Relaxed crystal structures

LuAsO3 (Pnma), relaxed in r2SCAN:
{"group": "Pnma", "cell": {"a": 6.288, "b": 8.089, "c": 5.218}, "sites": [["As", "4c", 0.9876, 0.25, 0.4765], ["Lu", "4a", 0, 0, 0], ["O", "4c", 0.4416, 0.25, 0.6833], ["O", "8d", 0.1775, 0.5803, 0.6332]]}

LuSbO3 (Pnma), relaxed in r2SCAN:
{"group": "Pnma", "cell": {"a": 6.26, "b": 8.185, "c": 5.54}, "sites": [["Sb", "4c", 0.0138, 0.25, 0.4817], ["Lu", "4a", 0, 0, 0], ["O", "4c", 0.4553, 0.25, 0.6632], ["O", "8d", 0.1776, 0.5683, 0.6474]]}

LuVO3 (Pnma), relaxed in r2SCAN:
{"group": "Pnma", "cell": {"a": 5.637, "b": 7.477, "c": 5.19}, "sites": [["Lu", "4c", 0.0742, 0.25, 0.4781], ["V", "4a", 0, 0, 0], ["O", "4c", 0.4508, 0.25, 0.623], ["O", "8d", 0.1878, 0.5603, 0.6913]]}

LuMoO3 (Pnma), relaxed in r2SCAN:
{"group": "Pnma", "cell": {"a": 5.767, "b": 7.704, "c": 5.335}, "sites": [["Lu", "4c", 0.0729, 0.25, 0.4763], ["Mo", "4a", 0, 0, 0], ["O", "4c", 0.4306, 0.25, 0.6455], ["O", "8d", 0.19, 0.5666, 0.6801]]}

LuFeO3 (Pnma), relaxed in r2SCAN:
{"group": "Pnma", "cell": {"a": 5.564, "b": 7.553, "c": 5.194}, "sites": [["Lu", "4c", 0.0741, 0.25, 0.4778], ["Fe", "4a", 0, 0, 0], ["O", "4c", 0.455, 0.25, 0.6215], ["O", "8d", 0.193, 0.5616, 0.6895]]}

LuTiO3 (Pnma), relaxed in r2SCAN:
{"group": "Pnma", "cell": {"a": 5.665, "b": 7.548, "c": 5.242}, "sites": [["Lu", "4c", 0.0773, 0.25, 0.4737], ["Ti", "4a", 0, 0, 0], ["O", "4c", 0.4503, 0.25, 0.6323], ["O", "8d", 0.1901, 0.5615, 0.6876]]}
